Relaxed structures from a DFT study of the gas-phase ligand exchange MoO2F2 + AlI3 → MoO2FI + AlFI2

They can include metastable forms and fragments. Learned potentials proposed many of the starting structures.

A free molecule (1 F, 1 I, 1 Mo and 2 O atoms, singlet), relaxed in ωB97X-D3(BJ):
5
pbc="F F F"
Mo 0.133 0.026 0.103
F -0.412 1.106 1.492
I -1.798 -0.441 -1.536
O 1.377 0.731 -0.735
O 0.7 -1.422 0.675

The products' complex (1 Al, 2 F, 3 I, 1 Mo and 2 O atoms, singlet), relaxed in ωB97X-D3(BJ):
9
pbc="F F F"
Mo -0.21 -0.745 -1.173
F 0.185 0.463 -2.479
F -0.489 1.314 -0.07
O 0.134 -2.176 -1.9
O 0.777 -0.787 0.262
Al 0.497 0.782 1.253
I -2.662 -1.057 -0.563
I -0.832 0.202 3.221
I 2.599 2.005 1.448

The reactants' complex (1 Al, 2 F, 3 I, 1 Mo and 2 O atoms, singlet), relaxed in ωB97X-D3(BJ):
9
pbc="F F F"
Mo -0.953 -0.489 0.908
F -1.442 0.132 2.56
F -2.742 -0.505 0.435
O 0.446 0.553 0.637
O -0.408 -2.016 1.146
Al 1.28 0.687 -0.964
I -0.754 -0.644 -1.908
I 1.279 2.973 -1.813
I 3.293 -0.691 -1.002

An intermediate (1 Al, 2 F, 3 I, 1 Mo and 2 O atoms, singlet), relaxed in ωB97X-D3(BJ):
9
pbc="F F F"
Mo -0.008 -0.598 -1.496
F 0.53 0.972 0.006
F 0.314 0.872 -2.562
O 1.359 -1.496 -1.27
O -0.977 -1.534 -2.464
Al 0.005 0.721 1.645
I -1.326 2.567 2.512
I -1.608 -1.117 0.646
I 1.71 -0.387 2.983
